Relaxed structures from a DFT study of HfCp(NMe2)3 adsorbed on amorphous SiO2 with 4.1 F per nm²

They can include metastable forms and reference structures, such as a clean host or a free molecule. Learned potentials proposed many of the starting structures, and made any amorphous part.

A slab (C11F6H29HfN3O54Si29), relaxed in r2SCAN+rVV10 with the first 34 atoms held:
133
Lattice="12.0481 0 0 -0.1842 12.0409 0 0 0 34" pbc="T T F"
H 6.495 8.504 5
H 1.397 2.37 5.221
H 5.891 4.253 5.189
H 11.44 11.547 5.236
O 0.269 11.591 5.618
O 0.771 2.226 5.933
O 8.161 3.645 6.092
H 10.633 4.226 6.212
Si 6.606 3.958 6.436
Si 6.571 8.685 6.449
Si 0.771 0.764 6.654
O 7.192 10.182 6.744
H 2.94 4.14 6.884
Si 9.444 3.98 7.027
O 5.941 2.668 7.147
O 7.549 7.546 7.092
O 5.076 8.57 7.086
O 2.237 0.405 7.21
O 6.488 5.182 7.481
O 9.145 0.083 7.704
O 11.695 0.874 7.784
O 9.067 5.368 7.81
O 3.884 10.753 7.875
O 9.703 2.679 7.951
Si 7.654 6.183 7.968
Si 7.948 10.878 8
Si 3.326 0.06 8.346
Si 10.2 1.178 8.301
Si 4.285 9.267 8.312
O 8.806 9.659 8.647
O 2.967 8.441 8.835
O 6.863 11.426 9.101
O 5.329 9.28 9.562
O 2.308 11.819 9.685
Si 2.961 4.297 8.346
O 2.873 5.885 8.534
O 4.454 1.174 8.648
Si 5.329 2.528 8.646
O 4.357 3.767 8.971
O 1.778 3.562 9.178
O 7.247 6.483 9.486
Si 2.849 7.046 9.627
O 6.497 2.602 9.77
O 10.347 1.124 9.909
Si 9.196 9.44 10.236
O 11.643 3.367 10.527
O 1.474 6.953 10.468
O 4.19 7 10.552
O 10.673 9.92 10.65
Si 1.213 3.35 10.689
O 8.983 7.911 10.731
Si 7.106 11.469 10.711
O 8.959 3.185 10.775
Si 10.399 2.416 10.899
Si 7.627 7.05 10.93
Si 5.002 8.376 10.892
Si 7.541 2.411 10.979
Si 1.981 0.266 11.146
O 7.949 0.851 11.06
O 8.151 10.321 11.092
O 1.753 1.891 11.218
O 6.422 7.956 11.539
O 0.434 11.542 11.547
O 1.621 4.624 11.653
O 5.865 11.32 11.74
O 4.021 9.27 11.765
O 7.816 5.778 11.907
Si 1.113 6.19 11.856
Si 11.333 10.51 12.021
O 11.553 6.14 12.164
O 2.933 11.771 12.172
O 10.676 1.916 12.401
O 6.924 2.736 12.448
Si 3.338 10.312 12.784
O 11.783 9.263 12.945
O 10.236 11.371 12.884
O 1.683 7.132 13.058
Si 8.265 5.485 13.408
O 2.102 9.586 13.405
Si 5.855 11.301 13.378
Si 10.181 0.818 13.46
F 8.857 4.033 13.558
Si 11.051 6.176 13.708
Si 7.233 1.9 13.818
O 9.467 6.461 13.808
Si 0.929 8.477 13.813
O 8.665 1.155 13.88
F 7.079 10.452 13.887
O 4.49 10.633 13.889
O 6.122 0.747 13.971
F 11.385 4.748 14.296
F 7.072 5.666 14.404
H 9.491 9.358 14.417
O 11.785 7.336 14.55
F 11.069 0.971 14.757
F 7.05 2.855 15.048
H 0.714 10.948 15.118
H 3.254 8.603 15.53
C 9.487 9.285 15.492
N 1.145 8.928 15.609
H 2.372 10.679 15.664
H 2.287 7.141 15.776
C 1.332 10.387 15.818
H 8.252 7.484 15.861
C 2.374 8.197 16.039
H 10.719 11.034 16.116
C 8.839 8.296 16.255
C 10.149 10.16 16.388
H -0.06 4.322 16.491
H 9.583 4.371 16.453
Hf 11.306 7.968 16.677
H 0.859 5.789 16.826
H 1.034 10.677 16.825
N 10.802 6.019 16.954
C -0.034 5.222 17.112
H 8.719 5.779 17.098
H 2.517 8.268 17.115
C 9.636 5.198 17.178
C 9.094 8.553 17.626
C 9.896 9.713 17.709
H 9.659 4.738 18.178
H 0.109 4.921 18.16
H 1.652 9.659 18.297
H 8.75 7.96 18.46
N 0.26 8.074 18.503
H 10.267 10.166 18.617
C 1.085 9.127 19.056
H 11.059 6.565 19.304
C 11.7 7.38 19.633
H 0.49 9.876 19.61
H 1.812 8.718 19.773
H 11.087 8.065 20.245
H 0.423 6.969 20.3

A slab (C11F6H29HfN3O54Si29), relaxed in r2SCAN+rVV10 with the first 34 atoms held:
133
Lattice="12.0481 0 0 -0.1842 12.0409 0 0 0 34" pbc="T T F"
H 6.495 8.504 5
H 1.397 2.37 5.221
H 5.891 4.253 5.189
H 11.44 11.547 5.236
O 0.269 11.591 5.618
O 0.771 2.226 5.933
O 8.161 3.645 6.092
H 10.633 4.226 6.212
Si 6.606 3.958 6.436
Si 6.571 8.685 6.449
Si 0.771 0.764 6.654
O 7.192 10.182 6.744
H 2.94 4.14 6.884
Si 9.444 3.98 7.027
O 5.941 2.668 7.147
O 7.549 7.546 7.092
O 5.076 8.57 7.086
O 2.237 0.405 7.21
O 6.488 5.182 7.481
O 9.145 0.083 7.704
O 11.695 0.874 7.784
O 9.067 5.368 7.81
O 3.884 10.753 7.875
O 9.703 2.679 7.951
Si 7.654 6.183 7.968
Si 7.948 10.878 8
Si 3.326 0.06 8.346
Si 10.2 1.178 8.301
Si 4.285 9.267 8.312
O 8.806 9.659 8.647
O 2.967 8.441 8.835
O 6.863 11.426 9.101
O 5.329 9.28 9.562
O 2.308 11.819 9.685
Si 3.009 4.293 8.33
O 3.006 5.888 8.471
O 4.472 1.163 8.661
Si 5.361 2.516 8.663
O 4.378 3.745 8.989
O 1.798 3.582 9.143
O 7.298 6.464 9.513
Si 2.847 7.024 9.576
O 6.536 2.631 9.789
O 10.35 1.097 9.902
Si 9.184 9.473 10.22
O 1.401 6.805 10.28
O 10.672 10 10.48
O 11.74 3.275 10.573
O 4.125 7.037 10.588
Si 1.309 3.311 10.668
O 9 7.959 10.739
Si 7.105 11.495 10.71
O 9.053 3.18 10.765
Si 10.461 2.358 10.922
Si 4.97 8.398 10.923
O 7.958 0.872 11.044
Si 7.615 2.446 10.982
Si 7.655 7.08 10.954
Si 2 0.29 11.133
O 8.156 10.353 11.098
O 1.972 1.922 11.214
O 0.31 11.821 11.33
O 6.405 7.957 11.523
O 1.727 4.586 11.616
Si 1.176 6.118 11.736
O 5.857 11.361 11.741
Si 11.428 10.593 11.776
O 3.998 9.264 11.878
O 7.963 5.905 12.009
O 11.705 6.104 12.323
O 0.278 9.356 12.299
O 2.73 11.608 12.261
O 10.721 1.804 12.407
O 7.11 2.801 12.486
O 1.927 7.172 12.732
O 10.374 11.216 12.854
Si 3.351 10.28 12.963
Si 10.266 0.663 13.444
Si 1.139 8.473 13.352
Si 5.893 11.385 13.384
F 9.216 4.244 13.542
H 3.557 5.066 13.498
Si 8.537 5.668 13.485
O 8.733 0.988 13.812
Si 7.397 1.898 13.816
H 2.476 3.167 13.92
Si 11.273 6.506 13.854
O 9.68 6.742 13.871
O 2.276 9.484 13.89
F 7.104 10.511 13.873
O 4.532 10.754 13.945
O 6.184 0.842 13.95
H 0.716 2.993 14.012
C 4.066 5.205 14.439
O 0.032 7.825 14.351
C 1.662 2.805 14.546
F 7.391 5.74 14.536
H 1.759 1.709 14.63
F 11.114 0.789 14.758
F 11.615 5.302 14.799
H 3.857 7.389 14.793
H 4.698 3.136 14.979
F 7.404 2.827 15.072
C 4.231 6.431 15.119
C 4.682 4.191 15.212
N 1.672 3.432 15.848
H 11.664 3.079 16.255
C 4.945 6.178 16.313
C 5.232 4.792 16.367
H 1.327 8.686 16.599
H 0.705 1.764 16.714
C 0.612 2.859 16.665
Hf 2.788 4.961 16.656
H 3.042 8.259 16.754
H 11.674 7.04 17.028
N 1.71 6.658 17.063
H 5.22 6.91 17.058
H 5.774 4.284 17.151
C 2.046 8.061 17.15
H 0.07 5.396 17.495
C 0.369 6.443 17.578
H 0.657 3.241 17.687
H 3.39 2.321 17.884
H 2.026 8.412 18.194
N 2.952 4.26 18.565
H 0.294 6.731 18.638
C 3.394 2.903 18.81
H 4.413 2.867 19.229
H 2.734 2.39 19.526
H 2.595 6.053 19.587
C 2.938 5.036 19.785
H 3.936 5.097 20.247
H 2.267 4.588 20.535
